Relaxed structures: amorphous Hf62Zr25Si13 oxynitride with 14% N

A learned potential made each cell by melting and quenching, and DFT then relaxed it at 0 K.

A cell of the glass, with its volume free (Hf22N10O57Si5Zr9), relaxed in r2SCAN+rVV10:
103
Lattice="11.0721 0 0 0 11.0721 0 0 0 11.0721" pbc="T T T"
Hf 1.985 4.181 0.103
Hf 5.523 5.851 0.173
O 5.813 8.032 0.315
Zr 4.293 9.499 0.448
O 6.244 10.596 0.389
O 3.954 4.515 0.482
O 10.435 7.59 0.522
Hf 1.087 8.637 0.486
N 1.986 2.251 0.577
Si 8.609 1.554 1.022
O 7.027 2.009 0.987
O 9.037 5.567 1.406
O 0.818 4.803 1.627
O 1.785 10.158 1.624
O 4.667 1.988 1.754
Si 9.581 7.079 1.775
O 9.501 2.624 1.886
N 1.919 7.524 1.894
O 8.502 0.213 1.953
Hf 2.806 1.15 2.026
Hf 6.074 0.528 2.201
O 5.916 5.946 2.208
O 8.511 8.179 2.214
O 4.437 8.291 2.243
Hf 6.503 8.036 2.346
O 4.209 10.666 2.375
Zr 10.084 4.311 2.605
O 10.448 6.714 3.145
Hf 2.817 9.012 3.142
Hf 1.599 6.019 3.217
O 6.642 9.84 3.263
O 2.606 2.445 3.537
O 6.886 1.235 3.842
Zr 8.494 10.797 4.017
O 0.432 4.475 4.13
Hf 5.501 5.538 4.175
O 6.648 7.297 4.212
O 2.256 10.721 4.248
O 5.409 3.518 4.289
N 3.367 5.511 4.256
O 10.623 9.98 4.319
O 0.235 1.352 4.425
N 1.469 7.704 4.599
O 9.131 3.704 4.677
Si 0.762 10.983 4.824
Hf 3.443 3.33 5.022
Zr 10.54 7.95 4.974
O 4.072 8.891 4.951
Hf 7.226 2.716 5.108
O 8.77 1.147 5.42
Hf 11.037 3.019 5.417
O 7.023 4.841 5.698
Zr 6.254 8.627 5.732
N 8.058 9.631 5.666
O 9.653 6.439 5.788
Hf 3.09 7.178 5.772
O 3.963 1.516 5.874
O 5.027 6.583 5.987
O 1.763 3.562 6.295
Zr 3.568 10.558 6.342
O 1.145 10.837 6.424
Hf 8.879 4.898 6.626
O 5.593 10.424 6.638
N 6.795 1.987 6.92
Hf 7.783 0.16 7.027
O 4.611 3.943 7.017
O 10.576 8.526 7.046
N 10.354 3.521 7.319
O 2.26 6.138 7.256
O 3.083 8.628 7.356
O 6.696 7.653 7.453
Zr 5.87 5.498 7.569
Hf 4.873 2.041 7.69
O 9.618 0.541 7.9
Hf 1.055 4.643 7.988
O 3.439 0.497 8.116
Hf 0.094 10.394 8.087
N 7.774 5.119 8.302
O 10.589 6.087 8.412
Si 10.36 7.709 8.459
Zr 3.061 7.229 8.924
O 7.483 10.199 8.969
O 8.901 7.771 9.121
Hf 10.361 2.166 9.235
N 4.962 6.54 9.23
O 1.303 3.143 9.274
O 0.371 8.618 9.329
O 3.972 2.816 9.427
Hf 6.813 8.069 9.393
N 0.645 0.559 9.473
O 5.929 1.277 9.501
O 5.186 9.569 9.503
O 1.905 5.68 9.707
Hf 2.473 1.348 9.803
Si 6.23 10.806 9.828
Zr 8.913 5.511 9.912
O 10.061 3.923 10.232
O 2.812 8.487 10.498
O 9.152 1.358 10.604
O 6.46 4.22 10.665
O 7.418 6.588 10.705
O 3.627 0.274 11.01
Hf 5.259 2.732 11.033

A cell of the glass, with its volume free (Hf21N8O54Si4Zr8), relaxed in r2SCAN+rVV10:
95
Lattice="10.5145 0 0 0 10.5145 0 0 0 10.5145" pbc="T T T"
N 3.461 3.426 0.022
Hf 2.567 5.386 0.083
Zr 8.236 5.457 0.135
Hf 0.275 7.801 0.091
Hf 4.129 9.759 0.142
Hf 10.262 2.25 0.316
O 6.518 4.214 0.825
O 9.246 7.004 1.117
O 8.7 0.989 1.177
O 1.074 3.794 1.302
O 0.461 9.34 1.255
O 3.9 6.018 1.448
Si 7.19 8.411 1.397
O 5.849 9.338 1.539
O 3.792 0.746 1.689
Hf 2.583 2.341 1.748
O 1.215 6.392 1.71
O 6.819 6.844 1.701
O 0.749 1.345 1.886
O 3.462 8.82 2.015
Hf 5.519 5.158 2.334
Zr 9.958 10.387 2.512
O 8.212 8.964 2.572
O 4.41 3.402 2.681
O 9.073 5.078 2.791
Zr 2.771 7.116 2.891
Hf 0.592 4.595 3.113
Hf 9.211 7.176 3.131
Zr 4.763 9.938 3.22
O 5.947 1.22 3.495
O 2.349 5.207 3.845
O 4.606 6.585 3.781
O 10.485 8.62 3.788
N 2.161 2.527 3.859
O 6.578 4.984 3.99
O 10.281 0.682 4.43
Hf 4.097 2.454 4.399
O 10.068 3.486 4.463
O 10.445 6.126 4.564
O 3.383 0.115 4.698
O 7.974 6.891 4.656
O 5.744 8.97 4.742
O 2.324 7.542 4.82
Si 6.757 1.51 4.892
Hf 8.44 4.78 4.903
Hf 6.022 6.808 5.182
O 7.823 0.323 5.328
O 7.451 2.921 5.287
Hf 0.915 2.45 5.499
O 4.268 3.984 5.686
Hf 0.449 7.908 5.657
Si 9.443 0.29 5.77
Hf 2.841 5.595 5.766
N 5.492 1.384 6.001
O 9.584 9.313 6.334
Si 2.97 10.398 6.266
O 6.542 5.281 6.516
O 4.312 6.848 6.616
N 1.611 4.036 6.672
O 1.723 9.387 6.734
Zr 6.141 9.848 6.653
O 2.342 1.295 6.842
N 10.093 1.385 6.875
O 9.168 4.271 6.877
O 9.595 6.917 6.878
Zr 5.82 3.315 6.979
O 6.725 7.854 6.967
O 1.634 6.719 7.127
O 4.161 9.655 7.105
Hf 0.159 5.371 7.757
Hf 8.892 2.677 8.113
O 7.523 9.913 8.142
O 4.375 2.546 8.218
Hf 8.52 7.969 8.235
Zr 5.7 6.31 8.304
Hf 3.075 7.936 8.256
Hf 0.715 0.169 8.392
O 7.062 2.072 8.426
Hf 2.455 3.026 8.514
O 5.981 4.345 8.776
O 3.751 5.883 8.925
O 10.27 8.989 8.993
O 1.332 4.594 9.217
O 9.424 1.001 9.308
O 9.876 6.425 9.332
N 7.365 6.658 9.323
O 2.588 9.781 9.314
O 4.772 8.284 9.372
N 1.302 1.738 9.55
N 9.183 3.722 9.833
O 2.064 7.315 9.917
Hf 7.585 0.345 9.966
Zr 5.349 2.913 10.081
O 5.572 0.743 10.184
O 7.833 8.962 10.503

A cell of the glass, with its volume free (Hf22N10O57Si5Zr9), relaxed in r2SCAN+rVV10:
103
Lattice="10.7865 0 0 0 10.7865 0 0 0 10.7865" pbc="T T T"
Si 9.249 1.472 0.037
O 6.592 4.804 0.097
Zr 2.831 7.61 0.22
N 4.592 6.584 0.445
O 5.169 2.379 0.642
Hf 0.906 10.405 0.63
Zr 4.542 0.314 0.651
O 5.754 9.349 0.776
O 9.893 9.405 0.92
O 0.936 7.459 0.984
O 2.931 9.682 0.956
Hf 4.836 4.369 1.059
O 0.74 4.216 1.233
Hf 7.918 9.479 1.205
O 7.367 7.449 1.347
Hf 7.886 5.484 1.592
O 1.573 1.425 1.663
O 9.443 1.514 1.687
O 9.807 6.159 2.045
Hf 5.451 7.637 2.055
O 3.276 7.488 2.414
O 7.145 0.218 2.52
O 3.596 4.022 2.643
Zr 10.5 8.066 2.577
N 4.273 0.563 2.723
O 6.226 3.433 2.703
O 8.799 4.018 2.696
O 5.92 5.791 2.722
N 0.891 9.804 2.719
Hf 7.787 2.174 2.924
Hf 2.958 9.758 3.089
O 8.628 8.725 3.176
Hf 3.013 2.137 3.329
Zr 10.766 4.504 3.27
O 1.285 6.1 3.48
Zr 0.169 0.904 3.56
O 5.097 8.916 3.558
O 1.045 2.863 3.736
Si 2.652 6.859 3.809
Hf 5.03 4.38 4.111
O 9.292 1.968 4.241
Hf 5.85 10.684 4.195
N 2.093 0.478 4.483
O 2.538 8.333 4.535
O 3.704 5.93 4.611
O 10.645 7.869 4.623
O 6.772 1.698 4.743
N 4.191 2.532 4.946
N 10.155 10.513 5.235
Hf 8.883 8.614 5.27
O 7.457 10.038 5.28
O 10.24 4.494 5.383
Hf 1.003 9.288 5.585
N 8.072 6.313 5.654
O 4.558 10.458 5.885
Zr 8.631 1.065 5.951
O 7.827 3.515 6.074
O 5.372 4.614 6.088
Si 8.798 4.836 6.101
Hf 3.048 1.131 6.257
Hf 5.957 2.679 6.52
O 5.522 7.393 6.533
Hf 3.63 5.67 6.804
O 2.075 4.482 6.895
Si 7.066 6.92 6.872
N 2.654 7.457 6.885
N 10.604 8.772 7.223
Hf 4.15 8.884 7.178
O 2.244 10.14 7.151
O 7.054 1.034 7.339
O 9.923 1.869 7.304
O 8.033 8.27 7.255
Hf 0.393 3.593 7.427
O 1.546 1.832 7.486
O 4.307 1.999 7.543
O 9.324 4.705 7.712
Hf 0.31 0.273 8.212
O 7.074 6.158 8.334
Zr 1.337 7.897 8.384
O 5.724 9.066 8.446
O 9.152 10.324 8.356
O 6.202 3.384 8.53
Si 9.211 8.552 8.505
O 4.469 5.813 8.581
Hf 7.074 10.496 8.883
Hf 7.856 4.34 9.207
O 10.148 7.35 9.217
O 3.553 8.344 9.238
Hf 4.562 2.509 9.443
O 0.564 3.948 9.396
Zr 5.543 7.154 9.47
O 5.521 0.7 9.649
O 1.143 9.609 9.572
O 1.783 6.375 9.713
O 7.966 8.697 9.737
O 8.6 2.772 10.149
N 0.033 1.164 10.177
O 2.989 1.285 10.221
O 3.347 3.874 10.48
O 8.915 5.396 10.605
O 8.041 0.346 10.668
Hf 1.541 2.764 10.779
Zr 0.086 5.813 10.759

A cell of the glass, with its volume free (Hf21N8O56Si4Zr9), relaxed in r2SCAN+rVV10:
98
Lattice="10.6633 0 0 0 10.6633 0 0 0 10.6633" pbc="T T T"
Zr 10.324 1.465 0.043
O 8.806 7.174 0.141
O 5.139 7.557 0.08
O 6.245 4.852 0.275
N 4.858 0.624 0.473
O 1.169 7.276 0.716
O 6.827 2.152 0.806
Hf 9.81 5.164 0.754
O 7.011 9.078 0.841
O 3.567 5.522 1.004
Hf 1.608 9.288 1.024
Hf 2.69 1.753 1.229
N 9.456 3.228 1.151
Zr 4.828 9.306 1.165
O 9.011 0.461 1.364
N 1.076 4.743 1.372
Zr 8.974 9.019 1.461
Si 5.556 1.603 1.668
O 0.851 1.924 1.947
Zr 5.246 4.814 1.978
O 4.485 2.774 2.062
O 3.002 10.626 2.217
Hf 8.211 2.156 2.337
Hf 2.235 6.319 2.319
O 3.006 8.257 2.33
O 9.289 5.877 2.552
O 0.206 9.46 2.594
O 6.907 3.758 2.765
O 6.275 0.93 2.966
Zr 0.564 3.672 3.068
O 6.298 6.224 3.098
O 5.301 9.185 3.3
O 3.843 5.572 3.532
O 8.487 8.927 3.49
Hf 7.939 5.166 3.76
O 2.304 2.938 3.892
O 9.285 3.506 3.921
O 1.294 5.476 3.898
O 8.536 0.838 4.049
Hf 3.376 9.724 3.981
Hf 6.954 10.016 4.258
Hf 10.235 9.991 4.453
Zr 5.31 6.895 4.837
O 3.883 0.81 4.963
O 3.429 7.95 5.013
O 1.642 10.058 5.021
Hf 2.806 4.804 5.24
O 10.66 1.244 5.269
O 6.959 3.06 5.311
O 7.651 6.318 5.373
O 10.625 8.16 5.397
Hf 8.856 2.32 5.522
Hf 1.988 1.689 5.57
O 6.185 8.561 5.772
O 6.309 0.322 5.868
Hf 5.359 2.055 5.912
O 1.038 3.588 5.932
O 4.612 5.55 5.954
O 8.738 9.732 6.011
O 3.609 3.108 6.232
Hf 8.835 7.618 6.346
Hf 1.82 8.066 6.321
O 1.832 6.092 6.477
O 9.177 3.722 7.048
O 3.235 9.5 7.24
O 8.212 1.562 7.272
Hf 5.27 9.782 7.285
O 10.038 6.41 7.352
Hf 0.316 4.639 7.505
O 2.21 1.374 7.59
N 5.054 1.373 7.91
O 1.045 8.525 8.144
Zr 8.761 10.352 8.057
O 2.071 4.206 8.343
N 8.659 8.296 8.322
Si 8.746 2.717 8.417
Hf 3.532 2.829 8.389
O 5.125 8.003 8.355
O 10.597 0.229 8.518
O 4.963 4.176 8.727
Hf 1.896 10.351 8.704
O 7.002 6.07 8.79
N 6.695 9.993 8.843
O 7.362 3.413 8.99
O 10.234 2.999 9.085
O 3.017 6.558 9.184
Si 6.364 4.704 9.324
Zr 10.34 7.54 9.324
Si 3.979 7.771 9.534
Zr 6.334 1.183 9.582
O 8.489 1.31 9.552
O 0.183 5.533 9.591
Hf 6.996 7.926 9.623
Hf 2.204 5.047 10.21
N 3.185 9.135 10.178
O 2.993 3.086 10.372
N 1.624 0.591 10.576
O 10.404 9.274 10.615

A cell of the glass, with its volume free (Hf22N10O57Si5Zr9), relaxed in r2SCAN+rVV10:
103
Lattice="10.8785 0 0 0 10.8785 0 0 0 10.8785" pbc="T T T"
O 1.652 2.7 0.009
Hf 5.901 6.198 0.079
N 10.744 6.404 0.078
Si 9.178 6.989 0.4
Hf 4.164 10.858 0.352
N 1.945 0.057 0.466
O 2.462 5.221 0.51
O 6.222 8.142 0.606
O 6.246 0.197 0.892
Zr 0.42 4.366 0.9
Hf 3.463 3.452 0.956
N 10.254 2.416 1.462
Hf 1.199 1.62 1.904
O 5.167 6.188 1.922
O 1.28 8.747 1.949
O 3.474 1.472 1.953
O 8.012 1.484 2.044
O 9.292 7.248 2.045
O 4.397 9.743 2.035
Si 6.863 0.356 2.425
N 1.723 3.583 2.474
O 4.715 3.679 2.499
Hf 5.65 8.171 2.611
O 9.976 4.641 2.65
N 7.258 9.624 2.897
Hf 8.894 2.86 3.249
O 7.395 4.351 3.398
Hf 0 8.293 3.43
Zr 2.855 9.828 3.353
O 1.37 0.397 3.477
O 5.919 1.111 3.48
Hf 8.62 6.068 3.56
O 6.719 6.838 3.746
Zr 4.232 2.037 3.828
Hf 5.517 5.064 3.764
O 0.87 6.488 3.755
O 3.892 7.996 3.762
N 9.847 10.204 3.943
Hf 0.717 4.485 4.233
Si 8.371 9.401 4.225
O 10.63 2.487 4.293
N 9.057 7.841 4.61
O 1.562 8.837 4.634
O 3.743 0.071 4.723
O 2.658 5.049 4.798
Hf 0.041 0.601 5.005
O 8.113 2.272 5.058
O 4.851 3.575 5.063
O 9.675 5.289 5.121
Zr 2.676 7.059 5.147
O 2.6 2.151 5.261
O 4.863 6.19 5.477
O 7.541 9.942 5.513
O 0.926 4.06 6.31
Zr 3.099 3.773 6.398
O 0.841 7.076 6.389
Zr 9.59 6.864 6.489
O 1.22 10.698 6.526
Si 8.34 2.03 6.615
Hf 3.115 0.716 6.675
O 9.537 0.85 6.736
O 3.143 8.181 6.91
O 4.674 10.434 7.027
Hf 6.594 10.253 7.119
O 7.712 6.232 7.221
Zr 5.67 6.331 7.271
O 10.037 8.83 7.339
O 4.342 2.296 7.432
Hf 1.204 8.748 7.437
O 7.066 1.426 7.477
O 8.961 3.305 7.458
O 5.871 8.32 7.495
O 3.701 5.183 7.75
O 1.858 2.338 7.923
Hf 0.109 3.537 8.062
N 10.045 5.741 8.247
O 6.257 4.583 8.329
Hf 9.633 10.531 8.483
Hf 4.204 8.978 8.553
O 7.83 9.672 8.568
O 2.806 10.577 8.565
Hf 8.251 4.823 8.919
Zr 5.527 2.812 9.019
O 10.464 1.583 9.148
O 1.299 4.82 9.173
N 1.622 7.431 9.172
Si 0.343 6.244 9.336
O 4.792 6.982 9.338
O 0.482 9.927 9.296
Zr 1.554 1.048 9.564
Hf 3.075 5.801 9.55
O 5.489 10.222 9.577
O 7.341 2.926 9.981
O 9.852 3.835 10.031
O 8.807 0.157 10.371
O 4.213 1.918 10.362
O 4.688 4.486 10.398
O 3.439 8.936 10.547
Hf 7.289 9.674 10.559
N 7.891 5.941 10.696
O 8.932 8.469 10.672
Hf 9.021 2.087 10.784
Hf 1.479 8.922 10.863

A cell of the glass, with its volume free (Hf21N8O54Si4Zr8), relaxed in r2SCAN+rVV10:
95
Lattice="10.5029 0 0 0 10.5029 0 0 0 10.5029" pbc="T T T"
O 0.402 3.567 0.246
O 6.206 4.131 0.159
O 1.908 6.092 0.406
N 4.417 6.658 0.351
O 5.167 0.911 0.516
Hf 8.15 4.782 0.521
Hf 9.853 1.672 0.735
O 7.658 1.406 1.012
O 7.545 6.592 1.084
Zr 2.681 7.937 1.1
N 0.743 8.623 1.079
Hf 3.195 0.94 1.186
O 9.999 5.788 1.16
O 7.657 9.143 1.312
Hf 4.558 4.748 1.372
Hf 5.949 7.717 1.365
Zr 9.32 7.84 1.574
Hf 0.885 4.253 2.087
O 9.928 0.142 2.279
O 2.426 2.569 2.257
Zr 6.471 0.463 2.356
O 7.957 4.227 2.364
O 2.591 10.151 2.533
O 10.172 2.66 2.571
O 5.21 9.156 2.614
O 2.795 4.919 2.814
O 5.166 6.336 2.787
N 5.327 3.59 2.856
O 4.561 1.068 3.08
O 2.606 7.76 3.111
Hf 0.882 9.368 3.299
Si 6.914 3.638 3.449
N 9.997 7.862 3.494
O 7.356 2.062 3.619
O 10.3 5.023 3.85
Hf 9.171 1.079 3.924
Zr 3.71 2.885 3.88
O 7.621 10.158 3.868
Hf 3.644 6.378 4.103
Hf 3.925 9.811 4.146
O 0.525 0.502 4.53
O 7.104 4.45 4.858
Hf 9.422 6.796 5.037
O 2.168 9.189 5.05
O 2.917 1.186 5.136
Si 10.314 3.991 5.095
O 4.009 4.683 5.185
O 7.724 7.707 5.25
O 1.39 3.515 5.259
O 4.569 7.86 5.31
O 9.595 2.57 5.404
O 5.371 10.453 5.453
O 5.138 2.596 5.638
O 2.176 6.469 5.811
Hf 7.196 9.501 5.809
O 9.029 0.01 5.896
Zr 0.989 1.41 6.292
O 9.757 4.96 6.311
O 10.434 8.02 6.315
Hf 5.853 4.304 6.452
Hf 2.457 4.65 6.639
Hf 4.23 1.225 6.705
Si 5.161 7.536 6.842
O 6.074 6.237 6.869
Hf 2.124 8.376 6.882
Si 9.833 9.453 6.914
O 2.547 2.425 7.376
O 5.921 8.853 7.371
O 3.448 9.933 7.482
N 0.736 10.14 7.531
O 8.463 9.021 7.658
O 7.079 3.336 7.765
O 4.164 4.6 7.77
O 3.834 7.348 7.8
O 0.098 2.487 7.955
Hf 9.036 3.713 7.978
N 1.519 5.008 8.453
O 4.783 1.535 8.611
O 1.482 7.819 8.838
O 6.971 0.402 8.908
O 9.072 5.313 9.117
Zr 4.777 9.948 9.157
Hf 1.79 2.97 9.314
Zr 3.383 5.828 9.26
Hf 7.967 9.33 9.642
Hf 0.291 6.332 9.694
Zr 6.516 2.135 9.81
Hf 1.003 9.78 9.755
O 8.566 2.911 9.882
O 9.398 7.864 9.878
O 9.59 0.048 10.009
O 6.044 8.614 9.995
N 1.466 1.223 10.424
O 3.367 3.879 10.362
N 3.154 9.616 10.4
